Relaxed structures from a DFT study of these cases:
- a 2-atom Ta cluster on bare InP(110)
- a single Ta adatom on bare InP(110)
- a 3-atom Ta cluster on bare InP(110)

They can include metastable forms and reference structures, such as a clean host or a free molecule. Learned potentials proposed many of the starting structures, and made any amorphous part.

A slab (In30P30Ta, net moment 3 μB), relaxed in r2SCAN+rVV10 with the first 24 atoms held:
61
Lattice="12.4857 0 0 0 11.7716 0 0 0 27.3" pbc="T T F"
P 2.081 1.657 2.001
P 6.243 1.657 2.001
P 10.405 1.657 2.001
P 2.081 7.543 2.001
P 6.243 7.543 2.001
P 10.405 7.543 2.001
In 0 0.414 2.651
In 4.162 0.414 2.651
In 8.324 0.414 2.651
In 0 6.3 2.651
In 4.162 6.3 2.651
In 8.324 6.3 2.651
In 2.081 2.927 4.232
In 6.243 2.927 4.232
In 10.405 2.927 4.232
In 2.081 8.813 4.232
In 6.243 8.813 4.232
In 10.405 8.813 4.232
P 0 4.406 4.312
P 4.162 4.406 4.312
P 8.324 4.406 4.312
P 0 10.292 4.312
P 4.162 10.292 4.312
P 8.324 10.292 4.312
P 2.081 1.488 6.391
P 6.242 1.493 6.385
P 10.405 1.494 6.385
In 0.002 5.9 6.393
In 4.161 5.9 6.393
In 8.324 5.93 6.367
P 2.081 7.405 6.405
P 6.232 7.402 6.38
P 10.415 7.402 6.38
In 4.163 11.757 6.409
In 8.324 11.766 6.392
In 12.484 11.757 6.41
P 8.324 4.484 8.449
P 8.323 10.234 8.447
In 2.081 2.93 8.523
In 6.269 2.952 8.499
In 10.379 2.95 8.502
P 4.165 4.402 8.471
P 12.483 4.402 8.472
P 4.198 10.281 8.508
P 12.449 10.279 8.508
In 6.262 8.72 8.601
In 10.385 8.719 8.602
In 2.081 8.831 8.567
In 8.328 0.345 10.073
In 0.019 0.442 10.126
In 4.144 0.444 10.125
In 0.007 6.27 10.174
In 4.153 6.27 10.174
Ta 8.322 6.015 10.353
P 6.297 1.664 10.746
P 2.082 1.704 10.796
P 10.356 1.664 10.75
P 6.327 7.354 10.771
P 10.318 7.354 10.772
P 2.08 7.544 10.796
In 8.306 3.624 11.966

A slab (In30P30Ta, net moment 3 μB), relaxed in PBEsol with the first 24 atoms held:
61
Lattice="12.4857 0 0 0 11.7716 0 0 0 27.3" pbc="T T F"
P 2.081 1.657 2.001
P 6.243 1.657 2.001
P 10.405 1.657 2.001
P 2.081 7.543 2.001
P 6.243 7.543 2.001
P 10.405 7.543 2.001
In 0 0.414 2.651
In 4.162 0.414 2.651
In 8.324 0.414 2.651
In 0 6.3 2.651
In 4.162 6.3 2.651
In 8.324 6.3 2.651
In 2.081 2.927 4.232
In 6.243 2.927 4.232
In 10.405 2.927 4.232
In 2.081 8.813 4.232
In 6.243 8.813 4.232
In 10.405 8.813 4.232
P 0 4.406 4.312
P 4.162 4.406 4.312
P 8.324 4.406 4.312
P 0 10.292 4.312
P 4.162 10.292 4.312
P 8.324 10.292 4.312
In 8.324 5.949 6.346
P 2.081 1.487 6.383
P 6.241 1.489 6.375
P 10.407 1.489 6.374
In 0.004 5.91 6.381
In 4.158 5.911 6.38
P 2.081 7.412 6.402
P 6.23 7.406 6.372
P 10.418 7.406 6.372
In 0.001 11.756 6.407
In 4.161 11.756 6.407
In 8.324 11.769 6.385
P -0.001 4.403 8.449
P 4.163 4.404 8.449
P 8.324 4.489 8.424
P 8.324 10.225 8.432
In 2.081 2.931 8.506
In 6.261 2.953 8.476
In 10.387 2.952 8.476
P 4.204 10.277 8.504
P 12.444 10.276 8.504
In 6.263 8.708 8.595
In 10.385 8.709 8.595
In 2.081 8.834 8.562
In 8.324 0.357 10.025
In 0.024 0.482 10.075
In 4.138 0.482 10.075
In 0.017 6.277 10.137
In 4.145 6.276 10.137
Ta 8.324 6.062 10.272
P 6.313 1.686 10.736
P 10.335 1.685 10.736
P 2.081 1.732 10.786
P 6.331 7.333 10.763
P 10.317 7.334 10.763
P 2.081 7.547 10.788
In 8.323 3.598 11.69

A slab (In30P30Ta, net moment 3 μB), relaxed in rev-vdW-DF2 with the first 24 atoms held:
61
Lattice="12.4857 0 0 0 11.7716 0 0 0 27.3" pbc="T T F"
P 2.081 1.657 2.001
P 6.243 1.657 2.001
P 10.405 1.657 2.001
P 2.081 7.543 2.001
P 6.243 7.543 2.001
P 10.405 7.543 2.001
In 0 0.414 2.651
In 4.162 0.414 2.651
In 8.324 0.414 2.651
In 0 6.3 2.651
In 4.162 6.3 2.651
In 8.324 6.3 2.651
In 2.081 2.927 4.232
In 6.243 2.927 4.232
In 10.405 2.927 4.232
In 2.081 8.813 4.232
In 6.243 8.813 4.232
In 10.405 8.813 4.232
P 0 4.406 4.312
P 4.162 4.406 4.312
P 8.324 4.406 4.312
P 0 10.292 4.312
P 4.162 10.292 4.312
P 8.324 10.292 4.312
P 2.081 1.497 6.421
P 6.243 1.505 6.415
P 10.405 1.505 6.416
In 0.001 5.894 6.422
In 4.162 5.894 6.422
In 8.324 5.921 6.395
P 2.081 7.411 6.432
P 6.233 7.41 6.408
P 10.415 7.41 6.408
In 4.164 11.751 6.442
In 8.324 11.762 6.423
In 12.484 11.751 6.443
P 4.165 4.405 8.524
P 12.482 4.405 8.524
P 8.324 4.506 8.526
P 8.324 10.24 8.503
In 2.081 2.909 8.592
In 6.271 2.935 8.57
In 10.377 2.935 8.57
In 2.081 8.811 8.627
P 4.201 10.276 8.562
P 12.446 10.276 8.562
In 6.266 8.697 8.666
In 10.381 8.698 8.666
In 8.325 0.339 10.177
In 0.021 0.428 10.23
In 4.142 0.429 10.229
In 0.007 6.256 10.275
In 4.155 6.255 10.275
Ta 8.324 6.038 10.428
P 2.081 1.726 10.912
P 6.295 1.686 10.866
P 10.354 1.687 10.866
P 6.345 7.367 10.892
P 10.303 7.369 10.893
P 2.081 7.567 10.909
In 8.318 3.653 12.072

A slab (In30P30Ta2), relaxed in r2SCAN+rVV10 with the first 24 atoms held:
62
Lattice="12.4857 0 0 0 11.7716 0 0 0 27.3" pbc="T T F"
P 2.081 1.657 2.001
P 6.243 1.657 2.001
P 10.405 1.657 2.001
P 2.081 7.543 2.001
P 6.243 7.543 2.001
P 10.405 7.543 2.001
In 0 0.414 2.651
In 4.162 0.414 2.651
In 8.324 0.414 2.651
In 0 6.3 2.651
In 4.162 6.3 2.651
In 8.324 6.3 2.651
In 2.081 2.927 4.232
In 6.243 2.927 4.232
In 10.405 2.927 4.232
In 2.081 8.813 4.232
In 6.243 8.813 4.232
In 10.405 8.813 4.232
P 0 4.406 4.312
P 4.162 4.406 4.312
P 8.324 4.406 4.312
P 0 10.292 4.312
P 4.162 10.292 4.312
P 8.324 10.292 4.312
In 8.3 0.069 6.313
In 0.008 0.026 6.398
P 2.107 1.504 6.396
P 6.213 1.527 6.385
P 10.41 1.499 6.356
In 4.15 5.928 6.389
In 8.354 5.867 6.419
In 12.462 5.854 6.399
P 2.047 7.427 6.436
P 6.266 7.398 6.401
P 10.412 7.37 6.362
In 4.167 11.768 6.395
In 10.405 2.818 8.549
In 2.148 2.993 8.501
P 0.015 4.331 8.477
P 8.356 4.336 8.493
P 4.252 4.445 8.464
In 6.24 8.801 8.546
P 4.163 10.357 8.534
P 8.212 10.664 8.534
In 6.3 2.858 8.587
In 2.087 8.857 8.615
P 12.437 10.4 8.579
In 10.514 7.944 8.894
Ta 10.272 10.871 9.683
In 0.158 6.461 9.867
In 4.2 6.361 10.096
In 4.115 0.518 10.17
In 8.593 6.15 10.219
In 0.228 0.601 10.31
Ta 8.416 8.969 10.565
P 10.314 1.349 10.677
P 6.355 7.451 10.808
P 2.184 1.911 10.862
P 6.065 1.893 10.93
P 2.17 7.58 10.853
In 7.303 11.507 11.05
P 10.221 9.694 11.827

A slab (In30P30Ta2), relaxed in r2SCAN+rVV10 with the first 24 atoms held:
62
Lattice="12.4857 0 0 0 11.7716 0 0 0 27.3" pbc="T T F"
P 2.081 1.657 2.001
P 6.243 1.657 2.001
P 10.405 1.657 2.001
P 2.081 7.543 2.001
P 6.243 7.543 2.001
P 10.405 7.543 2.001
In 0 0.414 2.651
In 4.162 0.414 2.651
In 8.324 0.414 2.651
In 0 6.3 2.651
In 4.162 6.3 2.651
In 8.324 6.3 2.651
In 2.081 2.927 4.232
In 6.243 2.927 4.232
In 10.405 2.927 4.232
In 2.081 8.813 4.232
In 6.243 8.813 4.232
In 10.405 8.813 4.232
P 0 4.406 4.312
P 4.162 4.406 4.312
P 8.324 4.406 4.312
P 0 10.292 4.312
P 4.162 10.292 4.312
P 8.324 10.292 4.312
P 2.108 1.437 6.329
P 6.266 1.393 6.271
In 4.101 5.956 6.346
P 10.402 1.532 6.422
In 8.268 5.893 6.393
In 12.47 5.938 6.382
P 6.21 7.388 6.351
P 10.377 7.387 6.408
In 8.38 11.708 6.423
In 12.46 11.763 6.42
P 2.059 7.48 6.478
In 4.196 11.686 6.467
In 2.059 2.913 8.356
P 8.143 4.403 8.441
P 12.479 4.433 8.45
P 4.504 4.634 8.517
In 6.243 8.786 8.482
P 8.38 10.211 8.501
In 6.387 2.397 8.57
In 10.305 3.001 8.573
In 10.446 8.757 8.601
P 0.048 10.34 8.551
In 2.231 8.947 8.67
P 4.313 10.447 8.684
In 8.146 0.435 10.087
In 12.364 0.588 10.091
Ta 6.35 5.023 10.134
In 0.062 6.293 10.154
Ta 4.051 3.095 10.411
In 5.197 0.407 10.591
P 6.182 7.356 10.625
P 10.251 1.719 10.8
P 2.07 1.827 10.753
In 3.824 6.173 10.849
P 10.592 7.629 10.895
P 1.953 7.723 10.938
In 8.843 5.847 11.058
P 5.284 4.127 12.149

A slab (In30P30Ta2), relaxed in PBEsol with the first 24 atoms held:
62
Lattice="12.4857 0 0 0 11.7716 0 0 0 27.3" pbc="T T F"
P 2.081 1.657 2.001
P 6.243 1.657 2.001
P 10.405 1.657 2.001
P 2.081 7.543 2.001
P 6.243 7.543 2.001
P 10.405 7.543 2.001
In 0 0.414 2.651
In 4.162 0.414 2.651
In 8.324 0.414 2.651
In 0 6.3 2.651
In 4.162 6.3 2.651
In 8.324 6.3 2.651
In 2.081 2.927 4.232
In 6.243 2.927 4.232
In 10.405 2.927 4.232
In 2.081 8.813 4.232
In 6.243 8.813 4.232
In 10.405 8.813 4.232
P 0 4.406 4.312
P 4.162 4.406 4.312
P 8.324 4.406 4.312
P 0 10.292 4.312
P 4.162 10.292 4.312
P 8.324 10.292 4.312
P 2.109 1.43 6.313
P 6.269 1.388 6.263
In 4.099 5.97 6.329
P 10.4 1.535 6.416
In 8.27 5.907 6.376
In 12.469 5.946 6.372
P 6.211 7.396 6.351
P 10.378 7.395 6.403
In 8.382 11.71 6.42
In 12.46 11.77 6.412
P 2.055 7.487 6.469
In 4.197 11.686 6.463
In 2.068 2.918 8.333
P 8.129 4.416 8.42
P 12.48 4.426 8.428
P 4.521 4.654 8.491
In 6.243 8.791 8.478
P 8.379 10.212 8.497
P 0.05 10.351 8.546
In 6.377 2.415 8.55
In 10.294 3.013 8.553
In 10.454 8.765 8.591
In 2.23 8.953 8.656
P 4.316 10.45 8.682
In 8.149 0.46 10.045
In 12.368 0.631 10.042
Ta 6.356 5.038 10.109
In 0.068 6.296 10.107
Ta 4.059 3.108 10.372
In 5.192 0.438 10.556
P 6.177 7.356 10.624
P 2.098 1.823 10.724
P 10.247 1.737 10.78
In 3.818 6.162 10.802
P 10.617 7.638 10.884
P 1.952 7.721 10.917
In 8.846 5.871 11
P 5.302 4.113 12.107

A slab (In30P30Ta2), relaxed in rev-vdW-DF2 with the first 24 atoms held:
62
Lattice="12.4857 0 0 0 11.7716 0 0 0 27.3" pbc="T T F"
P 2.081 1.657 2.001
P 6.243 1.657 2.001
P 10.405 1.657 2.001
P 2.081 7.543 2.001
P 6.243 7.543 2.001
P 10.405 7.543 2.001
In 0 0.414 2.651
In 4.162 0.414 2.651
In 8.324 0.414 2.651
In 0 6.3 2.651
In 4.162 6.3 2.651
In 8.324 6.3 2.651
In 2.081 2.927 4.232
In 6.243 2.927 4.232
In 10.405 2.927 4.232
In 2.081 8.813 4.232
In 6.243 8.813 4.232
In 10.405 8.813 4.232
P 0 4.406 4.312
P 4.162 4.406 4.312
P 8.324 4.406 4.312
P 0 10.292 4.312
P 4.162 10.292 4.312
P 8.324 10.292 4.312
P 6.264 1.409 6.306
P 2.108 1.438 6.352
In 4.107 5.949 6.372
In 8.269 5.885 6.42
In 12.471 5.929 6.415
P 6.215 7.404 6.385
P 10.377 7.395 6.436
P 10.398 1.547 6.454
P 2.06 7.486 6.505
In 4.199 11.672 6.501
In 8.377 11.704 6.454
In 12.456 11.759 6.453
In 2.073 2.887 8.426
P 0.004 4.436 8.511
P 8.138 4.427 8.511
In 6.356 2.394 8.638
In 10.303 2.999 8.637
P 4.547 4.657 8.578
In 6.242 8.782 8.551
P 8.38 10.224 8.562
P 0.039 10.338 8.604
In 10.436 8.732 8.67
In 2.234 8.938 8.729
P 4.309 10.46 8.755
In 8.137 0.448 10.187
In 12.355 0.58 10.188
Ta 6.366 5.061 10.202
In 0.066 6.295 10.25
Ta 4.03 3.124 10.484
In 5.164 0.413 10.74
P 6.189 7.374 10.75
P 2.071 1.835 10.898
P 10.248 1.76 10.921
In 3.798 6.159 10.957
P 10.605 7.669 11.014
P 1.949 7.767 11.052
In 8.881 5.812 11.209
P 5.376 4.048 12.207

A slab (In30P30Ta3, net moment 1 μB), relaxed in r2SCAN+rVV10 with the first 24 atoms held:
63
Lattice="12.4857 0 0 0 11.7716 0 0 0 27.3" pbc="T T F"
P 2.081 1.657 2.001
P 6.243 1.657 2.001
P 10.405 1.657 2.001
P 2.081 7.543 2.001
P 6.243 7.543 2.001
P 10.405 7.543 2.001
In 0 0.414 2.651
In 4.162 0.414 2.651
In 8.324 0.414 2.651
In 0 6.3 2.651
In 4.162 6.3 2.651
In 8.324 6.3 2.651
In 2.081 2.927 4.232
In 6.243 2.927 4.232
In 10.405 2.927 4.232
In 2.081 8.813 4.232
In 6.243 8.813 4.232
In 10.405 8.813 4.232
P 0 4.406 4.312
P 4.162 4.406 4.312
P 8.324 4.406 4.312
P 0 10.292 4.312
P 4.162 10.292 4.312
P 8.324 10.292 4.312
P 6.187 1.381 6.211
P 10.393 1.46 6.337
In 4.125 5.968 6.345
In 8.361 5.977 6.335
P 2.071 1.489 6.419
In 0.084 5.879 6.44
P 6.244 7.41 6.401
P 10.468 7.383 6.398
In 0.008 11.719 6.442
In 4.075 11.69 6.449
In 8.304 11.738 6.412
P 2.084 7.482 6.452
In 10.606 2.963 8.348
In 6.224 2.509 8.439
P 0.266 4.302 8.436
P 8.284 4.342 8.397
In 10.281 8.822 8.543
In 6.176 8.888 8.523
P 8.26 10.358 8.509
P 4.614 4.814 8.582
P 12.349 10.325 8.593
In 1.996 8.892 8.658
P 4.123 10.42 8.668
In 2.298 2.618 8.799
Ta 6.579 5.423 9.883
In 0.154 0.748 10.032
In 7.664 0.376 10.347
In 9.255 6.855 10.332
In 4.696 0.582 10.406
P 10.041 1.603 10.562
Ta 4.406 3.417 10.619
In 0.44 5.502 10.704
Ta 8.927 3.729 10.77
P 6.273 7.612 10.79
In 3.847 6.407 10.917
P 1.733 7.728 10.888
P 6.677 3.755 11.648
P 2.568 4.221 11.776
P 10.521 5.196 11.773

A slab (In30P30Ta3, net moment 1 μB), relaxed in PBEsol with the first 24 atoms held:
63
Lattice="12.4857 0 0 0 11.7716 0 0 0 27.3" pbc="T T F"
P 2.081 1.657 2.001
P 6.243 1.657 2.001
P 10.405 1.657 2.001
P 2.081 7.543 2.001
P 6.243 7.543 2.001
P 10.405 7.543 2.001
In 0 0.414 2.651
In 4.162 0.414 2.651
In 8.324 0.414 2.651
In 0 6.3 2.651
In 4.162 6.3 2.651
In 8.324 6.3 2.651
In 2.081 2.927 4.232
In 6.243 2.927 4.232
In 10.405 2.927 4.232
In 2.081 8.813 4.232
In 6.243 8.813 4.232
In 10.405 8.813 4.232
P 0 4.406 4.312
P 4.162 4.406 4.312
P 8.324 4.406 4.312
P 0 10.292 4.312
P 4.162 10.292 4.312
P 8.324 10.292 4.312
P 6.192 1.372 6.201
P 10.399 1.46 6.334
In 4.12 5.989 6.323
In 8.361 5.993 6.317
P 2.071 1.482 6.406
In 0.081 5.895 6.424
P 6.244 7.418 6.404
P 10.467 7.395 6.391
P 2.078 7.492 6.441
In 0.01 11.716 6.437
In 4.078 11.69 6.441
In 8.312 11.734 6.421
In 10.628 2.99 8.327
In 6.194 2.531 8.413
P 0.29 4.313 8.405
P 8.28 4.34 8.357
In 10.26 8.833 8.53
In 6.207 8.892 8.527
P 4.561 4.853 8.572
P 12.357 10.303 8.582
P 8.263 10.401 8.553
In 2.005 8.876 8.651
P 4.131 10.4 8.651
In 2.303 2.624 8.764
Ta 6.568 5.379 9.823
In 0.146 0.776 9.91
In 4.638 0.594 10.332
In 9.215 6.828 10.268
In 7.643 0.496 10.355
P 10.093 1.611 10.536
Ta 4.399 3.407 10.573
Ta 8.925 3.694 10.703
In 0.437 5.506 10.672
P 6.318 7.566 10.758
In 3.871 6.382 10.868
P 1.758 7.713 10.881
P 6.67 3.712 11.578
P 2.556 4.213 11.716
P 10.508 5.178 11.693

A slab (In30P30Ta3, net moment 1 μB), relaxed in rev-vdW-DF2 with the first 24 atoms held:
63
Lattice="12.4857 0 0 0 11.7716 0 0 0 27.3" pbc="T T F"
P 2.081 1.657 2.001
P 6.243 1.657 2.001
P 10.405 1.657 2.001
P 2.081 7.543 2.001
P 6.243 7.543 2.001
P 10.405 7.543 2.001
In 0 0.414 2.651
In 4.162 0.414 2.651
In 8.324 0.414 2.651
In 0 6.3 2.651
In 4.162 6.3 2.651
In 8.324 6.3 2.651
In 2.081 2.927 4.232
In 6.243 2.927 4.232
In 10.405 2.927 4.232
In 2.081 8.813 4.232
In 6.243 8.813 4.232
In 10.405 8.813 4.232
P 0 4.406 4.312
P 4.162 4.406 4.312
P 8.324 4.406 4.312
P 0 10.292 4.312
P 4.162 10.292 4.312
P 8.324 10.292 4.312
P 6.19 1.407 6.26
P 2.074 1.492 6.432
P 10.383 1.468 6.364
In 4.118 5.952 6.375
In 8.362 5.976 6.357
P 6.236 7.412 6.43
P 10.468 7.401 6.43
In 0.07 5.864 6.472
P 2.071 7.477 6.476
In 4.085 11.681 6.48
In 8.295 11.723 6.455
In 12.484 11.707 6.492
In 10.603 2.922 8.43
P 0.268 4.294 8.505
P 8.282 4.409 8.499
In 6.231 2.471 8.551
In 6.202 8.87 8.583
In 10.277 8.854 8.59
P 8.248 10.408 8.61
P 4.568 4.834 8.667
In 1.965 8.852 8.715
P 4.105 10.377 8.707
P 12.359 10.356 8.677
In 2.36 2.677 8.77
Ta 6.54 5.402 9.982
In 0.234 0.739 10.305
In 9.247 6.883 10.421
In 4.505 0.543 10.492
In 7.58 0.336 10.618
P 10.024 1.581 10.66
Ta 4.391 3.404 10.707
Ta 8.925 3.698 10.848
In 0.411 5.486 10.813
P 6.343 7.61 10.887
In 3.837 6.39 11.037
P 1.712 7.737 11.001
P 6.667 3.732 11.752
P 2.54 4.16 11.89
P 10.485 5.181 11.897
